Relaxed surfaces of Co4Al2O9 (P-3c1)

Miller indices refer to the conventional cell with roughly a = 4.8 Å, c = 13.0 Å. A slab's termination, or an adsorbate's site, needn't be the most stable one. Unless it was free, the lattice is the bulk crystal's, which may come from another functional.

A (0001) slab (4 Al, 8 Co and 18 O atoms), relaxed in r2SCAN:
30
Lattice="4.7557 0 0 -2.3778 4.1185 0 0 0 26.6649" pbc="T T F"
Co 0 2.746 7.426
O 3.161 0.095 7.926
O 0.88 1.334 7.926
O 3.093 2.69 7.926
Al 0 0 8.84
Co 2.378 1.373 9.09
O 1.449 0.018 10.091
O 4.016 1.246 10.091
O 1.668 2.854 10.091
Co 0 2.746 10.987
Al 0 0 11.392
O 0.704 1.479 12.261
O -1.449 2.77 12.261
O 0.746 3.989 12.261
Co 2.378 1.373 13.16
Co 0 2.746 13.505
O 1.632 0.13 14.404
O 3.827 1.349 14.404
O 1.674 2.64 14.404
Al 0 0 15.273
Co 2.378 1.373 15.678
O 0.709 1.264 16.574
O -1.638 2.872 16.574
O 0.928 4.101 16.574
Co 0 2.746 17.574
Al 0 0 17.825
O -0.715 1.429 18.739
O 1.498 2.785 18.739
O -0.783 4.023 18.739
Co 2.378 1.373 19.239

A (01-12) slab (12 Al, 24 Co and 54 O atoms), relaxed in r2SCAN:
90
Lattice="4.7557 0 0 0 15.3783 0 0 0 23.1084" pbc="T T F"
O 0.725 1.756 7.04
O 0.775 6.904 7.031
O 1.653 9.445 7.04
O 1.603 14.593 7.031
O 1.675 4.333 7.076
O 0.703 12.022 7.076
Co 2.295 0.898 7.439
Co 0.083 8.587 7.439
Co 0.097 3.464 7.463
Al 2.266 6.035 7.513
Co 2.281 11.153 7.463
Al 0.112 13.724 7.513
O 3.828 4.99 8.015
O 3.304 7.5 7.957
O 3.306 12.68 8.015
O 3.829 15.19 7.957
O 3.308 2.396 8.06
O 3.826 10.085 8.06
Co 4.747 1.323 8.708
Al 2.407 3.853 8.739
Co 4.753 6.469 8.729
Co 2.387 9.013 8.708
Al 4.726 11.542 8.739
Co 2.38 14.159 8.729
O 1.666 0.512 9.133
O 0.746 3.037 9.138
O 0.712 8.201 9.133
O 1.632 10.726 9.138
O 1.639 5.615 9.197
O 0.738 13.305 9.197
O 4.003 1.372 10.483
O 3.086 3.911 10.481
O 4.018 6.496 10.496
O 3.13 9.061 10.483
O 4.048 11.6 10.481
O 3.116 14.185 10.496
Al 2.4 0.561 10.868
Co 4.747 3.089 10.879
Co 2.371 5.659 10.904
Al 4.733 8.25 10.868
Co 2.387 10.778 10.879
Co 0.007 13.348 10.904
O 1.456 2.026 11.514
O 0.922 9.715 11.514
O 0.922 4.592 11.594
O 1.424 7.154 11.554
O 1.456 12.282 11.594
O 0.954 14.843 11.554
Co 0.007 0.959 12.204
Co 2.387 3.529 12.23
Al 4.733 6.057 12.24
Co 2.371 8.649 12.204
Co 4.747 11.218 12.23
Al 2.4 13.746 12.24
O 3.116 0.122 12.613
O 4.048 2.707 12.628
O 3.13 5.246 12.626
O 4.018 7.811 12.613
O 3.086 10.396 12.628
O 4.003 12.935 12.626
O 0.738 1.003 13.911
O 1.639 8.692 13.911
O 1.632 3.581 13.97
O 0.712 6.106 13.975
O 0.746 11.271 13.97
O 1.666 13.795 13.975
Co 2.38 0.149 14.38
Al 4.726 2.765 14.37
Co 2.387 5.295 14.4
Co 4.753 7.838 14.38
Al 2.407 10.455 14.37
Co 4.747 12.984 14.4
O 3.826 4.222 15.049
O 3.308 11.912 15.049
O 3.306 1.628 15.094
O 3.828 9.317 15.094
O 3.304 6.807 15.151
O 3.829 14.496 15.151
Al 0.112 0.583 15.596
Co 2.281 3.154 15.646
Al 2.266 8.273 15.596
Co 0.097 10.843 15.646
Co 0.083 5.72 15.67
Co 2.295 13.409 15.67
O 0.703 2.285 16.033
O 1.675 9.975 16.033
O 1.653 4.862 16.069
O 0.775 7.403 16.077
O 0.725 12.552 16.069
O 1.603 15.093 16.077

A (01-11) slab (12 Al, 24 Co and 54 O atoms), relaxed in r2SCAN:
90
Lattice="4.7557 0 0 -2.3778 13.6237 0 0 0 26.2069" pbc="T T F"
O 1.718 4.026 7.07
Co 0.098 3.204 7.342
O 3.478 1.956 7.506
O 0.769 6.488 7.705
Co 0.112 0.707 8.029
Al 2.26 5.551 7.957
O -0.898 13.332 8.035
O 3.846 4.415 8.231
O 1.672 8.917 8.354
Al 2.483 3.068 8.523
Co 0.088 8.02 8.529
O 0.787 2.253 8.718
O 3.31 6.829 8.761
O 0.727 11.371 9.009
Co 2.293 10.459 9.198
Co 0.011 5.654 9.257
O 1.642 4.702 9.462
O -0.916 9.292 9.517
O 3.957 0.316 9.587
Al -0.04 12.949 9.586
Co 2.396 8.094 9.871
O 0.715 7.214 10.072
O -1.483 11.765 10.153
O 3.091 2.739 10.253
Co -0.002 1.838 10.44
Al -0.013 10.566 10.525
O 1.444 0.626 10.743
O 1.634 9.636 10.709
O -0.733 5.221 10.963
Co 2.372 4.306 11.118
Co 2.36 13.055 11.161
O 0.701 12.164 11.342
O 0.921 3.099 11.51
O 3.136 7.69 11.601
Co 2.375 1.904 11.833
Al -0.011 6.823 11.768
O 4.046 1.027 11.998
O 1.432 5.582 12.143
O -0.705 10.151 12.213
Co 2.39 9.253 12.4
Al -0.008 4.346 12.533
O 3.123 3.467 12.673
O 0.932 8.062 12.765
O -1.665 12.654 12.862
Co -0.002 11.752 13.027
Co 2.38 6.852 13.18
O -0.713 5.95 13.345
O 1.446 10.542 13.442
O 1.633 1.513 13.533
Al 0.008 0.634 13.674
Co -0.012 9.351 13.806
O 3.083 8.453 13.994
O 0.945 13.022 14.064
O 0.71 3.953 14.209
Co 2.381 3.077 14.374
Al 2.389 11.781 14.438
O -0.758 10.914 14.606
O 3.835 1.881 14.697
O 1.677 6.44 14.865
Co 0.017 5.549 15.045
Co 2.384 0.675 15.089
O -1.645 13.383 15.244
O 3.312 4.355 15.463
O 0.744 8.968 15.498
Al 2.391 8.038 15.682
Co 0.002 3.142 15.767
O 1.665 2.241 15.954
O -0.895 6.839 16.054
O 1.663 11.39 16.135
Co -0.019 10.51 16.336
O 0.799 4.664 16.62
Al 2.418 5.655 16.621
O 3.114 0.278 16.744
O -1.462 9.312 16.69
Co 2.367 12.95 16.95
Co 0.085 8.145 17.009
O 1.651 7.233 17.198
O -0.932 11.775 17.446
O 3.969 2.727 17.488
Al 2.272 1.912 17.684
Co 2.29 10.584 17.677
O 0.706 9.687 17.853
O 0.91 0.565 17.976
Co -0.112 4.274 18.178
O 3.276 5.272 18.172
Al 0.117 13.053 18.25
O 1.609 12.116 18.502
O 1.278 3.024 18.701
Co -0.098 1.776 18.865
O 3.038 0.954 19.137

A (01-13) slab (16 Al, 32 Co and 72 O atoms), relaxed in r2SCAN with the first 46 atoms held:
120
Lattice="4.7557 0 0 -2.3778 17.925 0 0 0 26.2855" pbc="T T F"
O 1.452 12.401 10.882
O -0.708 6.5 10.985
Co 0 8.294 11.029
Co 2.378 14.016 11.269
O -1.633 15.777 11.315
O 0.941 9.895 11.4
O 3.122 4.013 11.486
Co 2.378 5.774 11.532
Co 0 11.496 11.772
O -0.708 13.29 11.816
O 1.452 7.389 11.919
O 4.037 1.494 11.991
Al 0 3.293 11.997
Al 2.378 8.954 12.296
O 3.096 10.753 12.302
O 0.926 4.858 12.374
Co 2.378 0.751 12.52
O 0.708 16.882 12.477
Co 0 6.473 12.761
O -0.745 8.234 12.807
O 1.437 2.352 12.892
O 1.633 14.395 12.978
Co 2.378 16.156 13.023
Co 2.378 3.953 13.264
O 3.085 5.747 13.308
O -1.452 17.771 13.411
O 0.718 11.876 13.483
Al 0 13.675 13.489
Al 0 1.411 13.787
O 4.037 3.21 13.794
O -0.926 15.24 13.865
O 1.67 9.339 13.969
Co 2.378 11.133 14.012
O 3.122 0.691 14.299
Co 0 16.855 14.253
O -1.437 12.734 14.384
O 0.745 6.852 14.469
Co 0 8.613 14.515
Co 2.378 14.335 14.756
O 1.67 16.129 14.8
O -0.926 10.228 14.903
O 1.659 4.333 14.975
Al 2.378 6.132 14.981
Al 0 11.793 15.279
O 0.718 13.592 15.286
O 3.304 7.697 15.357
O 1.515 8.811 7.004
Co 2.219 10.521 7.167
O -1.589 12.103 7.341
O 0.671 6.256 7.556
Al 0.058 8.006 7.65
O 2.03 15.288 7.732
O -0.975 9.584 7.781
O 1.646 3.718 8.022
Al 2.295 13.553 7.991
Co 2.258 5.475 8.103
Co -0.09 11.268 8.204
O 3.27 7.102 8.337
O 0.671 12.948 8.329
O 0.775 1.22 8.498
Co 0.076 2.944 8.576
Co 2.33 8.682 8.758
O 1.561 10.487 8.84
O 3.81 4.544 8.895
O -0.708 16.613 9.048
Al 2.275 0.434 9.105
O 3.304 1.983 9.291
Al -0.047 6.095 9.282
O 0.706 7.93 9.372
Co 2.447 15.806 9.405
O -1.62 14.021 9.528
Co 2.381 3.611 9.744
O 1.616 5.383 9.834
O 1.443 17.436 9.785
O -0.769 11.565 9.985
Co 0.021 13.305 10.044
Co 0.001 1.103 10.242
O 0.71 2.894 10.31
O 0.958 14.911 10.382
O 3.095 9.046 10.479
Al 2.37 10.838 10.512
Al 0.007 16.465 10.771
O 1.654 0.378 10.852
O 0.711 1.813 15.467
Co 0.005 3.604 15.529
Co 2.389 9.322 15.748
O 1.63 11.078 15.805
O 3.797 5.205 15.914
O -0.762 17.249 15.949
Co 2.378 1.093 16.029
Co -0.028 6.798 16.252
O 0.735 8.59 16.27
O -1.651 14.707 16.413
O 3.308 2.695 16.466
Al 2.337 16.539 16.495
O 1.61 6.086 16.769
O 3.81 0.16 16.881
Al 2.343 4.221 16.892
O -0.728 12.182 16.971
Co -0.012 13.967 17.019
Co 0.063 1.761 17.195
O 0.729 3.483 17.25
O 0.916 15.55 17.436
O 3.167 9.696 17.488
Co 2.37 11.49 17.54
Co -0.111 17.168 17.677
O 1.646 0.999 17.753
O -0.77 7.243 17.921
Al 0.093 8.867 17.91
O 1.44 13.099 17.982
Al 2.472 14.646 18.135
O -1.69 16.389 18.232
Co 2.405 6.543 18.347
O 0.842 10.507 18.416
O 2.737 4.89 18.543
Co -0.099 12.162 18.717
O -0.785 13.88 18.771
O 1.451 8.124 18.934
Co 2.362 9.674 19.14
O 3.083 11.4 19.291
